Relaxed structures: I4/mmm In(101) on P6/mmm HfB2(10-11)

7 cells of In(101) on 5 of HfB2(10-11), with [1-5-1] along [10-1-2]; the film is strained by +2.8% and +0.7% in the plane and −2.9% along its normal. The learned potential PET-MAD placed the film on the substrate, for up to three pairs of terminations. DFT then relaxed up to 6 Å on each side of the interface, with the rest of the substrate held and the rest of the film rigid, and the same atoms of each slab alone.

The strained slab of I4/mmm In(101) alone (In35), relaxed in r2SCAN+rVV10:
35
Lattice="0 8.8179 0 -7.8319 -4.4089 0 0 0 24" pbc="T T F"
In -4.906 -2.219 6.75
In -7.144 0.3 6.75
In -3.787 0.93 6.75
In -0.43 1.56 6.75
In -6.025 3.449 6.75
In -2.668 4.079 6.75
In -1.549 7.228 6.75
In -6.318 -3.265 9.363
In -5.199 -0.116 9.363
In -1.843 0.514 9.363
In -7.437 2.404 9.363
In -4.081 3.034 9.363
In -0.724 3.663 9.363
In -2.962 6.183 9.363
In -6.529 -1.347 11.993
In -3.172 -0.717 11.993
In -5.41 1.803 11.993
In -2.053 2.432 11.993
In -7.647 4.322 11.993
In -4.291 4.952 11.993
In -0.934 5.582 11.993
In -4.685 -1.96 14.548
In -6.923 0.56 14.548
In -3.566 1.19 14.548
In -0.21 1.82 14.548
In -5.804 3.709 14.548
In -2.447 4.339 14.548
In -1.329 7.488 14.548
In -6.2 -3.212 17.2
In -5.081 -0.063 17.2
In -1.724 0.567 17.2
In -7.319 2.457 17.2
In -3.962 3.087 17.2
In -0.605 3.716 17.2
In -2.843 6.236 17.2
